Relaxed crystal structures

TmAg2Tl (Fm-3m), relaxed in r2SCAN:
{"group": "Fm-3m", "cell": {"a": 6.935}, "sites": [["Tm", "4a", 0, 0, 0], ["Tl", "4b", 0.5, 0.5, 0.5], ["Ag", "8c", 0.25, 0.25, 0.25]]}

TmMgAg4 (F-43m), relaxed in r2SCAN:
{"group": "F-43m", "cell": {"a": 7.799}, "sites": [["Tm", "4a", 0, 0, 0], ["Mg", "4c", 0.25, 0.25, 0.25], ["Ag", "16e", 0.6246, 0.6246, 0.6246]]}

TmMgAg2Zn2 (C2221), relaxed in r2SCAN:
{"group": "C222_1", "cell": {"a": 7.514, "b": 7.634, "c": 7.642}, "sites": [["Tm", "4a", 0.2582, 0, 0], ["Mg", "4b", 0, 0.7555, 0.25], ["Ag", "8c", 0.1365, 0.3651, 0.1237], ["Zn", "8c", 0.8815, 0.1172, 0.1277]]}

TmMgAg2Al2 (C2221), relaxed in r2SCAN:
{"group": "C222_1", "cell": {"a": 7.537, "b": 7.773, "c": 7.727}, "sites": [["Tm", "4a", 0.2579, 0, 0], ["Mg", "4b", 0, 0.7538, 0.25], ["Ag", "8c", 0.1367, 0.3653, 0.1231], ["Al", "8c", 0.8767, 0.1251, 0.1277]]}

TmCu3Ag2 (R3m), relaxed in r2SCAN:
{"group": "R3m", "cell": {"a": 5.014, "c": 12.934}, "sites": [["Tm", "3a", 0, 0, 0], ["Ag", "3a", 0, 0, 0.2415], ["Ag", "3a", 0, 0, 0.6242], ["Cu", "9b", 0.4991, 0.5009, 0.125]]}

TmAg3Zn2 (C2221), relaxed in r2SCAN:
{"group": "C222_1", "cell": {"a": 7.502, "b": 7.487, "c": 7.469}, "sites": [["Tm", "4a", 0.2626, 0, 0], ["Ag", "4b", 0, 0.7575, 0.25], ["Ag", "8c", 0.135, 0.365, 0.1235], ["Zn", "8c", 0.8823, 0.1157, 0.1242]]}

TmAg4Al (R3m), relaxed in r2SCAN:
{"group": "R3m", "cell": {"a": 5.471, "c": 12.799}, "sites": [["Tm", "3a", 0, 0, 0], ["Ag", "3a", 0, 0, 0.2525], ["Al", "3a", 0, 0, 0.6208], ["Ag", "9b", 0.4995, 0.5005, 0.1224]]}

TmAg4Zn (R3m), relaxed in r2SCAN:
{"group": "R3m", "cell": {"a": 5.471, "c": 12.7}, "sites": [["Tm", "3a", 0, 0, 0], ["Ag", "3a", 0, 0, 0.2496], ["Zn", "3a", 0, 0, 0.6208], ["Ag", "9b", 0.4994, 0.5006, 0.1223]]}

TmAg4Al (P63mc), relaxed in r2SCAN:
{"group": "P6_3mc", "cell": {"a": 5.484, "c": 8.512}, "sites": [["Tm", "2b", "1/3", "2/3", 0.063], ["Ag", "2b", "1/3", "2/3", 0.4389], ["Al", "2a", 0, 0, -0.012], ["Ag", "6c", 0.8312, 0.1688, 0.244]]}

TmAg4Ga (P63mc), relaxed in r2SCAN:
{"group": "P6_3mc", "cell": {"a": 5.469, "c": 8.561}, "sites": [["Tm", "2b", "1/3", "2/3", 0.063], ["Ag", "2b", "1/3", "2/3", 0.4403], ["Ga", "2a", 0, 0, -0.0062], ["Ag", "6c", 0.8309, 0.1691, 0.2486]]}

LiTmAg3Al (R3m), relaxed in r2SCAN:
{"group": "R3m", "cell": {"a": 5.533, "c": 12.823}, "sites": [["Tm", "3a", 0, 0, 0], ["Li", "3a", 0, 0, 0.2572], ["Al", "3a", 0, 0, 0.6216], ["Ag", "9b", 0.499, 0.501, 0.1226]]}

TmAg4Al (Cmc21), relaxed in r2SCAN:
{"group": "Cmc2_1", "cell": {"a": 5.452, "b": 9.105, "c": 8.916}, "sites": [["Tm", "4a", 0, 0.3368, 0.063], ["Ag", "4a", 0, 0.3367, 0.4258], ["Ag", "4a", 0, -0.0087, 0.0004], ["Al", "4a", 0, 0.8423, 0.2578], ["Ag", "8b", 0.2561, 0.0962, 0.2485]]}

TmAg4Zn (Cmc21), relaxed in r2SCAN:
{"group": "Cmc2_1", "cell": {"a": 5.482, "b": 9.109, "c": 8.786}, "sites": [["Tm", "4a", 0, 0.3361, 0.063], ["Ag", "4a", 0, 0.3349, 0.4322], ["Ag", "4a", 0, -0.0043, -0.0031], ["Zn", "4a", 0, 0.8391, 0.2523], ["Ag", "8b", 0.2563, 0.0943, 0.2474]]}

TmAg4Zn (Cmc21), relaxed in PBEsol:
{"group": "Cmc2_1", "cell": {"a": 5.423, "b": 8.998, "c": 8.728}, "sites": [["Tm", "4a", 0, 0.3362, 0.063], ["Ag", "4a", 0, 0.3347, 0.4348], ["Ag", "4a", 0, -0.0043, -0.003], ["Zn", "4a", 0, 0.8395, 0.2524], ["Ag", "8b", 0.256, 0.0943, 0.2477]]}
